Relaxed point defects in Fe2RuAl2Si3 (P-1)

Each is one defect in a periodic cell, named by the atoms that it adds and removes. Nearby atoms may have rearranged, and its site needn't be the most stable one. Unless it was free, the lattice is the bulk crystal's, which may come from another functional.

One Fe vacancy (Al20Fe19Ru10Si30, net moment 1.5 μB), relaxed in r2SCAN:
79
Lattice="8.0422 6.2174 0.0014 7.2216 -1.996 7.0113 16.924 10.2009 -14.0243" pbc="T T T"
Al 22.534 14.31 -13.774
Ru 18.178 9.99 -12.439
Si 22.837 12.162 -11.575
Fe 20.551 11.2 -11.09
Si 14.739 9.037 -10.71
Si 27.437 15.26 -10.708
Si 17.011 9.442 -10.377
Fe 23.91 13.454 -9.962
Si 21.613 12.491 -9.459
Si 26.238 12.456 -9.444
Al 19.336 10.982 -8.907
Al 23.99 10.967 -8.865
Ru 18.251 8.5 -8.662
Ru 13.613 8.526 -8.643
Si 20.538 8.308 -7.85
Si 15.903 8.3 -7.844
Fe 22.761 12.546 -7.434
Fe 27.377 12.497 -7.404
Al 17.232 10.329 -7.274
Al 21.951 10.308 -7.22
Al 26.554 10.206 -7.071
Al 12.403 6.078 -6.778
Al 25.059 12.213 -6.683
Fe 14.915 10.09 -6.604
Fe 19.566 10.081 -6.619
Si 13.728 8.111 -6.192
Si 18.372 8.09 -6.208
Si 23.087 8.123 -6.191
Ru 16.013 7.897 -5.381
Ru 20.67 7.916 -5.392
Al 10.301 5.445 -5.129
Al 23.007 11.641 -5.111
Al 27.669 11.656 -5.087
Si 8.007 3.934 -4.575
Si 20.726 10.173 -4.589
Si 25.344 10.261 -4.607
Fe 13.748 9.202 -4.077
Fe 18.412 9.203 -4.088
Fe 23.074 9.254 -4.116
Si 12.626 7.019 -3.686
Si 17.293 7.022 -3.677
Si 14.886 7.398 -3.318
Si 19.557 7.405 -3.327
Fe 9.088 5.205 -2.943
Fe 13.757 5.213 -2.919
Fe 18.444 5.232 -2.889
Si 6.784 4.246 -2.44
Si 11.473 4.26 -2.45
Si 24.189 10.478 -2.439
Al 4.461 2.749 -1.881
Al 9.173 2.76 -1.894
Al 21.889 8.98 -1.892
Ru 11.488 6.514 -1.634
Ru 16.162 6.511 -1.624
Si 9.101 6.316 -0.873
Si 13.788 6.319 -0.824
Si 18.456 6.323 -0.822
Fe 7.945 4.348 -0.399
Fe 12.616 4.334 -0.403
Fe 17.276 4.334 -0.399
Al 7.08 2.125 -0.246
Al 19.791 8.339 -0.241
Al 10.289 4.116 0.219
Al 14.959 4.095 0.259
Fe 4.772 1.877 0.414
Fe 9.424 1.896 0.405
Si 11.669 6.085 0.846
Si 16.296 6.119 0.828
Ru 13.929 5.926 1.638
Ru 18.585 5.927 1.626
Al 12.862 3.448 1.897
Al 8.193 3.47 1.889
Si 10.55 1.96 2.447
Fe 8.266 0.999 2.923
Si 15.193 5.04 3.334
Si 4.74 -0.818 3.689
Si 17.453 5.419 3.682
Fe 11.639 3.231 4.073
Ru 14.067 4.509 5.386
